Relaxed surfaces of BiAg47S24 (Amm2)

Miller indices refer to the conventional cell with roughly a = 14.3 Å, b = 15.1 Å, c = 14.0 Å. A slab's termination, or an adsorbate's site, needn't be the most stable one. Unless it was free, the lattice is the bulk crystal's, which may come from another functional.

A (001) slab (94 Ag, 2 Bi and 48 S atoms), relaxed in r2SCAN with the first 60 atoms held:
144
Lattice="14.2656 0 0 0 14.9879 0 0 0 28.1836" pbc="T T F"
Ag 7.133 7.494 11.564
Ag 2.451 0 11.693
Ag 11.815 0 11.693
Ag 2.336 7.494 11.669
Ag 11.93 7.494 11.669
Ag 7.133 0 11.836
Ag 0 5.62 12.224
Ag 0 9.368 12.224
Ag 4.781 1.904 12.39
Ag 9.484 1.904 12.39
Ag 4.751 5.613 12.367
Ag 9.515 5.613 12.367
Ag 4.751 9.375 12.367
Ag 9.515 9.375 12.367
Ag 4.781 13.084 12.39
Ag 9.484 13.084 12.39
Ag 0 1.975 12.508
Ag 0 13.013 12.508
Ag 2.387 3.841 13.102
Ag 7.133 3.776 13.118
Ag 11.878 3.841 13.102
Ag 2.387 11.147 13.102
Ag 11.878 11.147 13.102
Ag 7.133 11.212 13.118
S 4.759 3.754 13.928
S 9.506 3.754 13.928
S 0 3.899 13.897
S 0 11.089 13.897
S 4.759 11.234 13.928
S 9.506 11.234 13.928
S 2.66 7.494 14.32
S 7.133 7.494 14.256
S 11.606 7.494 14.32
S 2.386 0 14.358
S 11.88 0 14.358
S 7.133 0 14.459
Ag 0 0 15.051
Ag 4.742 0 15.2
Ag 9.524 0 15.2
Ag 4.907 7.494 15.339
Ag 9.358 7.494 15.339
Bi 0 7.494 15.505
Ag 2.54 5.585 15.833
Ag 7.133 5.563 15.751
Ag 11.726 5.585 15.833
Ag 2.54 9.403 15.833
Ag 7.133 9.425 15.751
Ag 11.726 9.403 15.833
Ag 2.359 1.892 15.86
Ag 11.907 1.892 15.86
Ag 2.359 13.096 15.86
Ag 11.907 13.096 15.86
Ag 7.133 1.892 15.956
Ag 7.133 13.096 15.956
Ag 0 4.423 16.573
Ag 0 10.565 16.573
Ag 4.744 3.776 16.706
Ag 9.522 3.776 16.706
Ag 4.744 11.212 16.706
Ag 9.522 11.212 16.706
S 2.641 0 7.315
S 7.133 0 7.251
S 11.625 0 7.315
S 2.39 7.494 7.277
S 11.876 7.494 7.277
S 7.133 7.494 7.356
Ag 0 7.494 7.896
Ag 4.75 7.494 8.05
Ag 9.516 7.494 8.05
Ag 4.9 0 8.22
Ag 9.365 0 8.22
Bi 0 0 8.367
Ag 7.133 1.847 8.804
Ag 7.133 13.141 8.804
Ag 2.615 1.865 8.853
Ag 11.651 1.865 8.853
Ag 2.368 5.704 8.852
Ag 7.133 5.687 8.913
Ag 11.898 5.704 8.852
Ag 2.368 9.284 8.852
Ag 7.133 9.301 8.913
Ag 11.898 9.284 8.852
Ag 2.615 13.123 8.853
Ag 11.651 13.123 8.853
Ag 0 2.863 9.55
Ag 0 12.125 9.55
Ag 4.72 3.696 9.874
Ag 9.546 3.696 9.874
Ag 4.72 11.292 9.874
Ag 9.546 11.292 9.874
S 7.133 3.729 10.303
S 2.3 3.785 10.287
S 11.966 3.785 10.287
S 2.3 11.203 10.287
S 11.966 11.203 10.287
S 7.133 11.259 10.303
S 0 7.494 10.736
S 4.797 0 10.917
S 9.469 0 10.917
S 4.732 7.494 10.862
S 9.533 7.494 10.862
S 0 0 11.151
S 2.339 3.737 17.393
S 11.927 3.737 17.393
S 7.133 3.807 17.41
S 7.133 11.18 17.41
S 2.339 11.25 17.393
S 11.927 11.25 17.393
S 0 0 17.833
S 4.758 0 17.961
S 9.508 0 17.961
S 4.777 7.494 18.02
S 9.489 7.494 18.02
S 0 7.494 18.339
Ag 2.366 0 18.43
Ag 11.899 0 18.43
Ag 7.133 0 18.511
Ag 2.419 7.494 18.522
Ag 11.847 7.494 18.522
Ag 7.133 7.494 18.6
Ag 0 1.842 19.36
Ag 4.761 1.932 19.381
Ag 9.505 1.932 19.381
Ag 4.763 5.518 19.394
Ag 9.502 5.518 19.394
Ag 4.763 9.47 19.394
Ag 9.502 9.47 19.394
Ag 0 13.146 19.36
Ag 4.761 13.056 19.381
Ag 9.505 13.056 19.381
Ag 0 5.407 19.522
Ag 0 9.581 19.522
Ag 2.369 3.622 20.214
Ag 11.897 3.622 20.214
Ag 2.369 11.366 20.214
Ag 11.897 11.366 20.214
Ag 7.133 3.701 20.266
Ag 7.133 11.286 20.266
S 0 3.553 21.008
S 4.748 3.72 20.958
S 9.517 3.72 20.958
S 4.748 11.268 20.958
S 9.517 11.268 20.958
S 0 11.435 21.008

A (001) slab (94 Ag, 2 Bi and 48 S atoms), relaxed in r2SCAN with the first 60 atoms held:
144
Lattice="14.2656 0 0 0 14.9879 0 0 0 28.1864" pbc="T T F"
Ag 0 7.494 11.559
Ag 4.742 7.494 11.708
Ag 9.524 7.494 11.708
Ag 4.907 0 11.847
Ag 9.358 0 11.847
Bi 0 0 12.013
Ag 2.54 1.909 12.341
Ag 7.133 1.931 12.259
Ag 11.726 1.909 12.341
Ag 2.54 13.079 12.341
Ag 7.133 13.057 12.259
Ag 11.726 13.079 12.341
Ag 2.359 5.602 12.368
Ag 11.907 5.602 12.368
Ag 2.359 9.386 12.368
Ag 11.907 9.386 12.368
Ag 7.133 5.602 12.464
Ag 7.133 9.386 12.464
Ag 0 3.071 13.081
Ag 0 11.917 13.081
Ag 4.744 3.718 13.214
Ag 9.522 3.718 13.214
Ag 4.744 11.269 13.214
Ag 9.522 11.269 13.214
S 7.133 3.688 13.931
S 2.341 3.757 13.914
S 11.925 3.757 13.914
S 2.341 11.231 13.914
S 11.925 11.231 13.914
S 7.133 11.3 13.931
S 0 7.494 14.256
S 4.796 0 14.438
S 9.47 0 14.438
S 4.732 7.494 14.381
S 9.533 7.494 14.381
S 0 0 14.711
Ag 7.133 7.494 15.097
Ag 2.451 0 15.226
Ag 11.815 0 15.226
Ag 2.336 7.494 15.202
Ag 11.93 7.494 15.202
Ag 7.133 0 15.37
Ag 0 5.62 15.758
Ag 0 9.368 15.758
Ag 4.781 1.904 15.923
Ag 9.484 1.904 15.923
Ag 4.751 5.613 15.9
Ag 9.515 5.613 15.9
Ag 4.751 9.375 15.9
Ag 9.515 9.375 15.9
Ag 4.781 13.084 15.923
Ag 9.484 13.084 15.923
Ag 0 1.975 16.042
Ag 0 13.013 16.042
Ag 2.387 3.841 16.636
Ag 11.878 3.841 16.636
Ag 2.387 11.147 16.636
Ag 11.878 11.147 16.636
Ag 7.133 3.776 16.652
Ag 7.133 11.212 16.652
S 0 0 7.343
S 4.749 0 7.315
S 9.517 0 7.315
S 0 7.494 7.266
S 4.762 7.494 7.371
S 9.503 7.494 7.371
Ag 7.133 0 7.993
Ag 2.368 7.494 8.045
Ag 11.897 7.494 8.045
Ag 2.377 0 8.066
Ag 11.888 0 8.066
Ag 7.133 7.494 8.133
Ag 0 1.857 8.826
Ag 0 5.698 8.831
Ag 0 9.29 8.831
Ag 0 13.131 8.826
Ag 4.765 1.809 8.877
Ag 9.5 1.809 8.877
Ag 4.758 5.685 8.923
Ag 9.507 5.685 8.923
Ag 4.758 9.302 8.923
Ag 9.507 9.302 8.923
Ag 4.765 13.179 8.877
Ag 9.5 13.179 8.877
Ag 2.389 3.795 9.804
Ag 11.877 3.795 9.804
Ag 7.133 3.895 9.762
Ag 7.133 11.093 9.762
Ag 2.389 11.193 9.804
Ag 11.877 11.193 9.804
S 4.767 3.735 10.326
S 9.498 3.735 10.326
S 0 3.775 10.258
S 0 11.213 10.258
S 4.767 11.253 10.326
S 9.498 11.253 10.326
S 7.133 0 10.783
S 2.653 0 10.851
S 11.613 0 10.851
S 2.39 7.494 10.873
S 11.875 7.494 10.873
S 7.133 7.494 10.973
S 4.766 3.764 17.442
S 9.5 3.764 17.442
S 0 3.91 17.438
S 0 11.078 17.438
S 4.766 11.224 17.442
S 9.5 11.224 17.442
S 2.371 0 17.952
S 11.894 0 17.952
S 2.207 7.494 17.976
S 7.133 7.494 17.961
S 12.059 7.494 17.976
S 7.133 0 18.11
Ag 4.69 7.494 18.421
Ag 9.576 7.494 18.421
Ag 0 0 18.495
Ag 4.738 0 18.541
Ag 9.528 0 18.541
Ag 2.376 1.947 19.348
Ag 11.889 1.947 19.348
Ag 2.627 5.486 19.304
Ag 11.639 5.486 19.304
Ag 2.627 9.502 19.304
Ag 11.639 9.502 19.304
Ag 2.376 13.041 19.348
Ag 11.889 13.041 19.348
Ag 7.133 5.576 19.409
Ag 7.133 9.412 19.409
Ag 7.133 1.979 19.477
Ag 7.133 13.009 19.477
Bi 0 7.494 19.653
Ag 0 4.536 20.167
Ag 0 10.452 20.167
Ag 4.767 3.807 20.413
Ag 9.499 3.807 20.413
Ag 4.767 11.181 20.413
Ag 9.499 11.181 20.413
S 2.374 3.718 20.921
S 11.891 3.718 20.921
S 2.374 11.27 20.921
S 11.891 11.27 20.921
S 7.133 3.806 21.019
S 7.133 11.182 21.019

A (102) slab (94 Ag, 2 Bi and 48 S atoms), relaxed in r2SCAN with the first 63 atoms held:
144
Lattice="14.9879 0 0 7.494 15.9018 0 0 0 28.4828" pbc="T T F"
Ag 7.494 3.978 11.623
Ag 14.988 4.188 11.571
Ag 14.988 12.19 11.603
S 7.494 6.445 11.701
S 14.988 6.674 11.857
S 7.494 14.611 11.852
S 14.988 14.642 11.931
S 3.806 1.061 12.509
S 11.182 1.061 12.509
S 11.089 9.018 12.497
S 18.887 9.018 12.497
Ag 11.147 11.511 12.839
Ag 18.829 11.511 12.839
Ag 3.776 3.521 12.921
Ag 11.212 3.521 12.921
Ag 5.585 5.884 13.112
Ag 9.403 5.884 13.112
Ag 13.096 6.034 13.216
Ag 16.88 6.034 13.216
Ag 9.375 13.956 13.224
Ag 20.601 13.956 13.224
Ag 13.084 13.973 13.257
Ag 16.892 13.973 13.257
Ag 14.988 8.508 13.533
Ag 14.988 0.546 13.555
Ag 7.494 0.425 13.8
Bi 7.494 8.307 13.94
S 7.494 2.934 13.996
S 14.988 3.016 13.973
S 14.988 10.955 13.965
S 7.494 11.217 14.052
S 3.737 5.367 14.611
S 11.251 5.367 14.611
S 11.234 13.274 14.628
S 18.742 13.274 14.628
Ag 4.423 7.835 14.898
Ag 10.565 7.835 14.898
Ag 11.212 15.761 14.95
Ag 18.764 15.761 14.95
Ag 1.881 2.328 15.328
Ag 5.59 2.29 15.335
Ag 9.398 2.29 15.335
Ag 13.107 2.328 15.328
Ag 13.096 10.266 15.301
Ag 16.88 10.266 15.301
Ag 5.585 10.441 15.356
Ag 9.403 10.441 15.356
Ag 7.494 4.689 15.74
Ag 14.988 4.803 15.769
Ag 14.988 12.696 15.761
S 14.988 7.316 15.952
Ag 7.494 12.783 15.959
S 7.494 15.258 15.97
S 14.988 15.168 16.153
S 7.494 7.115 16.36
S 3.74 1.63 16.725
S 11.248 1.63 16.725
S 11.251 9.568 16.68
S 18.725 9.568 16.68
Ag 3.653 4.123 17.032
Ag 11.335 4.123 17.032
Ag 11.212 12.033 17.113
Ag 18.763 12.033 17.113
S 7.494 6.121 7.512
Bi 14.988 11.139 7.46
S 14.988 13.82 7.536
S 7.494 14.276 7.516
S 14.988 6.398 7.551
Ag 7.494 11.987 8.192
Ag 7.494 3.894 8.41
Ag 14.988 4.113 8.399
Ag 5.484 5.727 8.877
Ag 9.504 5.727 8.877
Ag 12.988 5.919 8.899
Ag 16.988 5.919 8.899
Ag 13.089 13.199 8.908
Ag 16.887 13.199 8.908
Ag 9.473 13.754 8.934
Ag 20.503 13.754 8.934
Ag 7.494 7.748 9.359
Ag 14.988 15.362 9.447
Ag 14.988 7.922 9.486
Ag 7.494 15.773 9.455
S 7.494 1.947 9.707
S 7.494 10.172 9.681
S 14.988 2.278 9.895
S 14.988 10.341 9.989
S 3.698 4.87 10.199
S 11.29 4.87 10.199
S 11.193 12.749 10.272
S 18.783 12.749 10.272
Ag 5.602 9.742 11.03
Ag 9.386 9.742 11.03
Ag 5.639 1.651 11.137
Ag 9.349 1.651 11.137
Ag 3.765 7.092 11.057
Ag 11.223 7.092 11.057
Ag 11.294 15.007 11.052
Ag 18.682 15.007 11.052
Ag 1.914 1.734 11.221
Ag 13.074 1.734 11.221
Ag 13.026 9.669 11.231
Ag 16.95 9.669 11.231
Ag 7.494 12.078 11.466
Ag 9.358 14.631 17.317
Ag 20.618 14.631 17.317
Ag 13.227 6.602 17.357
Ag 16.749 6.602 17.357
Ag 13.095 14.505 17.411
Ag 16.881 14.505 17.411
Ag 14.988 1.243 17.477
Ag 7.494 1.257 17.527
Ag 5.495 6.492 17.465
Ag 9.492 6.492 17.465
Ag 7.494 9.234 17.518
Ag 14.988 9.221 17.451
S 14.988 3.414 18.438
S 7.494 3.497 18.362
S 7.494 11.434 18.409
S 14.988 11.424 18.373
S 11.176 14.022 18.72
S 18.799 14.022 18.72
S 3.572 6.054 18.768
S 11.416 6.054 18.768
Ag 11.261 8.481 19.123
Ag 18.715 8.481 19.123
Ag 3.823 0.516 19.182
Ag 11.165 0.516 19.182
Ag 1.763 2.438 19.721
Ag 13.225 2.438 19.721
Ag 5.755 2.557 19.702
Ag 9.232 2.557 19.702
Ag 5.719 10.462 19.679
Ag 9.269 10.462 19.679
Ag 13.233 10.478 19.677
Ag 16.743 10.478 19.677
Ag 3.698 4.29 20.311
Ag 11.29 4.29 20.311
Ag 11.237 12.273 20.296
Ag 18.739 12.273 20.296
S 3.792 2.031 21.105
S 11.196 2.031 21.105
S 11.252 9.995 21.071
S 18.724 9.995 21.071

A (100) slab (47 Ag, 1 Bi and 24 S atoms), relaxed in r2SCAN with the first 24 atoms held:
72
Lattice="10.2723 0 0 -0.6619 10.2509 0 0 0 26.5" pbc="T T F"
S 1.335 1.424 11.703
Ag 3.763 1.223 11.823
Ag 0.978 3.834 11.823
Ag 4.344 4.633 11.912
S 6.187 1.106 12.022
Ag 8.11 3.035 11.975
S 0.705 6.246 12.022
Ag 8.574 6.38 12.004
S 6.167 6.578 11.977
Ag 2.506 8.288 11.975
Ag 5.814 8.967 12.004
Ag 9.133 9.741 12.027
Ag 5.117 0.968 14.363
Ag 8.807 1.177 14.363
Bi 2.146 2.289 14.363
S 8.695 3.575 14.363
Ag 6.343 3.878 14.363
S 3.991 4.257 14.363
Ag 0.636 5.168 14.363
Ag 3.461 6.579 14.363
Ag 6.641 7.084 14.363
Ag 0.607 8.865 14.363
S 3.007 8.908 14.363
S 8.485 9.051 14.363
S 1.358 1.449 6.691
S 6.008 0.993 6.95
S 0.603 6.06 6.95
S 6.259 6.676 6.885
Ag 3.669 1.211 7.128
Ag 0.972 3.74 7.128
Ag 8.564 6.374 7.264
Ag 5.809 8.957 7.264
Ag 7.534 2.561 7.846
Ag 2.07 7.683 7.846
Ag 9.543 10.18 7.821
Ag 4.826 5.147 7.949
Ag 1.715 1.829 9.234
Ag 5.748 0.734 9.488
Ag 0.362 5.783 9.488
Ag 6.569 7.006 9.454
S 8.657 3.75 9.65
S 3.185 8.881 9.65
S 3.653 3.897 9.653
S 8.469 9.034 9.688
Ag 8.901 1.257 9.916
Ag 0.681 8.963 9.916
Ag 6.163 3.737 9.961
Ag 3.332 6.391 9.961
Ag 8.596 6.234 16.193
Ag 5.668 8.98 16.193
S 6.278 1.213 16.628
S 0.806 6.343 16.628
S 6.055 6.459 16.641
Ag 3.745 1.284 16.709
Ag 1.04 3.82 16.709
Ag 8.995 9.594 16.83
Ag 8.241 3.249 16.887
Ag 2.711 8.433 16.887
S 1.285 1.371 17.147
Ag 4.195 4.475 17.101
Ag 7.259 7.742 18.245
Ag 9.855 5.351 18.505
Ag 4.705 10.18 18.505
Ag 2.488 2.654 18.777
Ag 8.926 1.274 19.047
Ag 0.696 8.989 19.047
Ag 6.215 3.883 19.239
Ag 3.474 6.453 19.239
S 8.532 3.589 19.4
S 3.032 8.746 19.4
S 8.642 9.218 19.421
S 3.946 4.209 19.73

A (120) slab (94 Ag, 2 Bi and 48 S atoms), relaxed in r2SCAN with the first 52 atoms held:
144
Lattice="14.0514 0 0 -7.0257 16.1142 0 0 0 27.7974" pbc="T T F"
Ag 3.466 4.298 11.571
Ag 10.519 4.451 11.67
Ag 0.022 12.491 11.717
Ag 7.025 12.475 11.683
Ag 2.972 1.315 12.16
S 5.563 1.413 12.212
Ag 9.858 1.461 12.237
S 12.531 1.47 12.241
S -1.987 9.469 12.222
S 5.039 9.479 12.205
Ag 7.761 9.559 12.152
Ag 0.735 9.471 12.318
Ag 7.167 6.577 12.694
Ag -0.143 6.53 12.783
Ag -3.642 14.561 12.834
Ag 3.589 14.579 12.8
S 1.953 3.304 13.205
Ag 6.351 3.489 13.302
S 9.016 3.547 13.332
Ag -2.687 11.614 13.306
S 1.561 11.612 13.345
S 8.586 11.618 13.332
Ag -0.699 3.591 13.356
Ag 4.339 11.588 13.356
Ag 7.048 0.541 13.904
Ag 0 0.578 13.898
Ag -3.533 8.627 13.864
Ag 3.466 8.795 13.933
S -1.645 5.659 14.442
Bi 3.138 5.659 14.442
S 5.836 5.659 14.442
Ag 9.71 5.659 14.442
S -1.97 13.744 14.39
Ag 7.777 13.729 14.417
Ag 0.751 13.703 14.468
S 5.056 13.688 14.495
Ag 3.466 2.522 14.951
Ag 10.519 2.691 15.02
Ag 0 10.74 14.986
Ag 7.048 10.777 14.98
Ag -0.699 7.727 15.528
S -5.465 15.82 15.539
Ag -2.687 15.844 15.528
Ag 6.351 7.828 15.582
S 9.016 7.771 15.552
S 1.561 15.814 15.552
Ag 4.339 15.817 15.578
S 1.953 8.013 15.679
Ag 3.384 12.871 16.05
Ag -0.143 4.787 16.101
Ag -3.437 12.853 16.084
Ag 7.167 4.74 16.191
Bi -3.73 9.563 7.014
S 4.251 0.896 7.299
S 6.297 8.987 7.368
S -1.166 9.324 7.424
S 11.102 1.026 7.517
Ag -0.808 1.978 8.044
Ag 6.255 1.961 7.959
Ag 4.203 9.911 8.057
Ag 10.809 7.247 8.542
Ag -1.652 15.267 8.523
Ag 3.609 3.059 8.602
Ag 5.255 15.311 8.557
S 1.093 3.269 8.695
S 8.149 3.33 8.681
Ag 6.949 10.999 8.728
S -4.571 11.389 8.708
Ag 5.402 7.308 8.816
Ag 8.237 8.299 8.829
Ag -0.569 11.214 8.815
S 2.281 11.323 8.781
Ag 10.829 3.145 8.923
Ag 4.461 12.461 9.097
Ag 6.048 4.481 9.231
Ag 2.914 0.359 9.268
Ag -0.361 8.262 9.41
Ag 9.858 0.378 9.478
S 3.947 5.524 9.536
S 6.547 13.501 9.514
Ag 8.547 5.559 9.703
S -2.256 5.291 9.773
S -1.325 13.296 9.871
Ag 0.453 5.266 9.989
Ag -3.921 13.488 10.031
Ag 2.087 13.488 9.959
Ag -3.395 10.433 10.546
Ag 7.288 2.173 10.657
Ag 0.147 2.336 10.702
Ag 3.271 10.265 10.749
S 1.226 7.418 11.031
S 8.735 7.514 11.207
S -5.131 15.396 11.162
Ag 6.26 15.386 11.27
Ag -2.652 7.226 11.373
Ag -0.916 15.258 11.374
S 1.826 15.438 11.388
Ag 3.903 7.113 11.685
S 12.24 1.84 16.491
Ag 0.931 1.969 16.461
S -1.599 9.838 16.52
S 5.33 9.922 16.451
Ag -4.278 10.009 16.485
Ag 2.594 10.182 16.544
S 5.091 1.845 16.554
Ag 7.777 1.821 16.609
Ag 10.71 6.937 17.101
Ag 3.638 7.037 17.149
Ag -0.11 14.918 17.074
Ag 6.882 15.021 17.071
Ag 3.911 3.95 17.495
Ag -0.572 11.855 17.736
Ag 5.677 11.951 17.723
Ag 11.913 3.763 17.94
S 1.246 4.062 17.908
S 2.125 12.114 18.015
S -3.877 11.861 18.267
Ag 11.178 0.782 18.375
S 7.418 3.666 18.378
Ag -0.536 8.84 18.412
Ag 6.38 8.962 18.392
Ag 3.992 0.998 18.494
Ag 8.092 12.869 18.72
Ag 9.488 4.717 18.795
Ag 3.288 14.094 18.935
S 4.586 5.84 19
Ag 0.276 6.101 18.985
S -1.093 13.932 19.03
S -2.445 5.905 19.14
S 5.94 13.982 19.086
Ag 7.039 6.223 19.165
Ag 8.869 10.089 19.233
Ag 8.735 1.879 19.328
Ag 1.542 2.143 19.307
Ag 1.831 10.067 19.312
Ag -3.53 14.4 19.261
Ag 2.768 7.171 19.806
Ag 9.689 7.328 19.778
Ag 0.813 15.192 19.752
Ag -6.27 15.449 19.785
S 9.959 0.075 20.341
S 0.698 8.203 20.392
S 7.641 8.39 20.391
S 2.735 0.417 20.495
